Relaxed structures: Fm-3m AgCl(110) on F-43m BAs(110)

3 cells of AgCl(110) on 4 of BAs(110), with [1-1-2] along [1-10]; the film is strained by +0.3% and +0.3% in the plane and −0.3% along its normal. The learned potential PET-MAD placed the film on the substrate, for up to three pairs of terminations. DFT then relaxed up to 6 Å on each side of the interface, with the rest of the substrate held and the rest of the film rigid, and the same atoms of each slab alone.

The interface (36 Ag, 56 As, 56 B and 36 Cl atoms), relaxed in r2SCAN+rVV10:
184
Lattice="6.7606 0 0 0 9.5609 0 0 0 60.48" pbc="T T F"
As 3.377 1.116 7.335
As 6.757 1.116 7.335
As 3.377 5.897 7.335
As 6.757 5.897 7.335
B 1.687 2.119 7.862
B 5.068 2.119 7.862
B 1.687 6.899 7.862
B 5.068 6.899 7.862
As 1.69 3.611 9.177
As 5.07 3.611 9.177
B 3.379 4.776 9.161
B 6.76 4.776 9.161
As 1.69 8.392 9.177
As 5.07 8.392 9.177
B 3.379 9.556 9.161
B 6.76 9.556 9.161
As 0.003 1.188 10.863
As 3.383 1.188 10.863
B 1.693 2.383 10.879
B 5.073 2.383 10.879
As 0.003 5.969 10.863
As 3.383 5.969 10.863
B 1.693 7.164 10.879
B 5.073 7.164 10.879
B 0 0 12.555
B 3.38 0 12.555
As 1.69 3.585 12.555
As 5.07 3.585 12.555
B 0 4.78 12.555
B 3.38 4.78 12.555
As 1.69 8.366 12.555
As 5.07 8.366 12.555
As 0 1.195 14.245
As 3.38 1.195 14.245
B 1.69 2.39 14.245
B 5.07 2.39 14.245
As 0 5.976 14.245
As 3.38 5.976 14.245
B 1.69 7.171 14.245
B 5.07 7.171 14.245
B 0 0 15.935
B 3.38 0 15.935
As 1.69 3.585 15.935
As 5.07 3.585 15.935
B 0 4.78 15.935
B 3.38 4.78 15.935
As 1.69 8.366 15.935
As 5.07 8.366 15.935
As 0 1.195 17.625
As 3.38 1.195 17.625
B 1.69 2.39 17.625
B 5.07 2.39 17.625
As 0 5.976 17.625
As 3.38 5.976 17.625
B 1.69 7.171 17.625
B 5.07 7.171 17.625
B 0 0 19.315
B 3.38 0 19.315
As 1.69 3.585 19.315
As 5.07 3.585 19.315
B 0 4.78 19.315
B 3.38 4.78 19.315
As 1.69 8.366 19.315
As 5.07 8.366 19.315
As 0 1.195 21.006
As 3.38 1.195 21.006
B 1.69 2.39 21.006
B 5.07 2.39 21.006
As 0 5.976 21.006
As 3.38 5.976 21.006
B 1.69 7.171 21.006
B 5.07 7.171 21.006
B 0 0 22.696
B 3.38 0 22.696
As 1.69 3.585 22.696
As 5.07 3.585 22.696
B 0 4.78 22.696
B 3.38 4.78 22.696
As 1.69 8.366 22.696
As 5.07 8.366 22.696
As 0 1.195 24.386
As 3.38 1.195 24.386
B 1.69 2.39 24.386
B 5.07 2.39 24.386
As 0 5.976 24.386
As 3.38 5.976 24.386
B 1.69 7.171 24.386
B 5.07 7.171 24.386
B 0.016 4.746 26.048
B 0.005 0.013 26.084
B 3.382 0.004 26.086
As 1.707 3.563 26.09
As 5.073 3.572 26.078
B 3.387 4.767 26.068
As 1.695 8.378 26.084
As 5.075 8.385 26.051
As 0.014 5.975 27.708
As 3.403 5.975 27.739
B 1.722 7.132 27.723
B 5.094 7.146 27.664
As 0.003 1.211 27.784
As 3.392 1.2 27.838
B 1.682 2.39 27.818
B 5.08 2.393 27.782
B 3.412 9.261 29.236
B 6.736 4.729 29.31
B 3.363 4.786 29.407
As 5.176 8.231 29.41
B 0.04 9.509 29.401
As 1.679 3.618 29.52
As 5.042 3.596 29.485
As 1.665 8.26 29.511
Cl 3.311 5.72 31.039
Ag 6.378 6.254 30.958
Cl 0.09 0.794 31.094
Ag 4.622 2.275 31.56
Ag 3.081 8.97 31.645
Ag 1.883 2.81 31.935
Cl 5.379 7.905 32.677
Cl 6.624 4.448 32.901
Cl 3.408 1.374 33.541
Cl 2.093 7.465 33.681
Ag 4.414 5.668 33.863
Ag 0.21 9.066 34.322
Ag 0.408 5.835 35.263
Cl 0.271 1.687 35.442
Ag 4.907 3.073 35.366
Cl 2.754 4.457 35.463
Ag 2.864 9.188 35.627
Cl 5.122 7.568 35.83
Cl 3.841 1.316 37.482
Ag 1.587 2.91 37.482
Cl 6.094 4.503 37.482
Ag 3.841 6.097 37.482
Cl 1.587 7.69 37.482
Ag 6.094 9.284 37.482
Cl 0.461 1.316 39.421
Ag 4.968 2.91 39.421
Cl 2.714 4.503 39.421
Ag 0.461 6.097 39.421
Cl 4.968 7.69 39.421
Ag 2.714 9.284 39.421
Cl 3.841 1.316 41.36
Ag 1.587 2.91 41.36
Cl 6.094 4.503 41.36
Ag 3.841 6.097 41.36
Cl 1.587 7.69 41.36
Ag 6.094 9.284 41.36
Cl 0.461 1.316 43.299
Ag 4.968 2.91 43.299
Cl 2.714 4.503 43.299
Ag 0.461 6.097 43.299
Cl 4.968 7.69 43.299
Ag 2.714 9.284 43.299
Cl 3.841 1.316 45.238
Ag 1.587 2.91 45.238
Cl 6.094 4.503 45.238
Ag 3.841 6.097 45.238
Cl 1.587 7.69 45.238
Ag 6.094 9.284 45.238
Cl 0.461 1.316 47.177
Ag 4.968 2.91 47.177
Cl 2.714 4.503 47.177
Ag 0.461 6.097 47.177
Cl 4.968 7.69 47.177
Ag 2.714 9.284 47.177
Ag 1.581 2.909 49.071
Ag 3.834 6.096 49.071
Ag 6.088 9.283 49.071
Cl 3.845 1.321 49.156
Cl 6.099 4.508 49.156
Cl 1.592 7.695 49.156
Cl 0.473 1.308 51.006
Cl 2.727 4.495 51.006
Cl 4.98 7.682 51.006
Ag 4.986 2.904 51.234
Ag 0.479 6.091 51.234
Ag 2.732 9.278 51.234
Ag 1.632 2.874 52.791
Ag 3.885 6.061 52.791
Ag 6.139 9.248 52.791
Cl 3.879 1.301 53.115
Cl 6.133 4.488 53.115
Cl 1.625 7.675 53.115

The strained slab of Fm-3m AgCl(110) alone (36 Ag and 36 Cl atoms), relaxed in r2SCAN+rVV10:
72
Lattice="6.7606 0 0 0 9.5609 0 0 0 35.84" pbc="T T F"
Cl 5.096 7.724 6.909
Cl 1.055 0.752 7.218
Cl 2.42 5.171 7.353
Ag 3.029 8.859 7.703
Ag 0.272 6.416 7.783
Ag 0.467 2.298 9.023
Ag 3.126 3.468 8.977
Ag 6.147 9.086 9.074
Ag 3.983 6.404 9.171
Cl 6.024 4.484 9.445
Cl 4.09 1.216 9.483
Cl 1.615 7.752 9.787
Cl 5.031 7.655 11.299
Cl 0.518 1.331 11.498
Ag 5.014 2.918 11.496
Cl 2.766 4.51 11.466
Ag 0.489 6.005 11.468
Ag 2.824 9.363 11.51
Cl 3.895 1.323 13.398
Ag 1.642 2.917 13.398
Cl 6.149 4.51 13.398
Ag 3.895 6.104 13.398
Cl 1.642 7.697 13.398
Ag 6.149 9.291 13.398
Cl 0.515 1.323 15.337
Ag 5.022 2.917 15.337
Cl 2.769 4.51 15.337
Ag 0.515 6.104 15.337
Cl 5.022 7.697 15.337
Ag 2.769 9.291 15.337
Cl 3.895 1.323 17.276
Ag 1.642 2.917 17.276
Cl 6.149 4.51 17.276
Ag 3.895 6.104 17.276
Cl 1.642 7.697 17.276
Ag 6.149 9.291 17.276
Cl 0.515 1.323 19.215
Ag 5.022 2.917 19.215
Cl 2.769 4.51 19.215
Ag 0.515 6.104 19.215
Cl 5.022 7.697 19.215
Ag 2.769 9.291 19.215
Cl 3.895 1.323 21.154
Ag 1.642 2.917 21.154
Cl 6.149 4.51 21.154
Ag 3.895 6.104 21.154
Cl 1.642 7.697 21.154
Ag 6.149 9.291 21.154
Cl 0.515 1.323 23.093
Ag 5.022 2.917 23.093
Cl 2.769 4.51 23.093
Ag 0.515 6.104 23.093
Cl 5.022 7.697 23.093
Ag 2.769 9.291 23.093
Ag 1.636 2.916 24.987
Ag 3.889 6.103 24.987
Ag 6.143 9.29 24.987
Cl 3.9 1.328 25.072
Cl 6.153 4.515 25.072
Cl 1.646 7.702 25.072
Cl 0.528 1.315 26.922
Cl 2.781 4.502 26.922
Cl 5.035 7.689 26.922
Ag 5.04 2.911 27.15
Ag 0.533 6.098 27.15
Ag 2.787 9.285 27.15
Ag 1.686 2.881 28.706
Ag 3.94 6.068 28.706
Ag 6.193 9.255 28.706
Cl 3.934 1.308 29.031
Cl 6.187 4.495 29.031
Cl 1.68 7.682 29.031
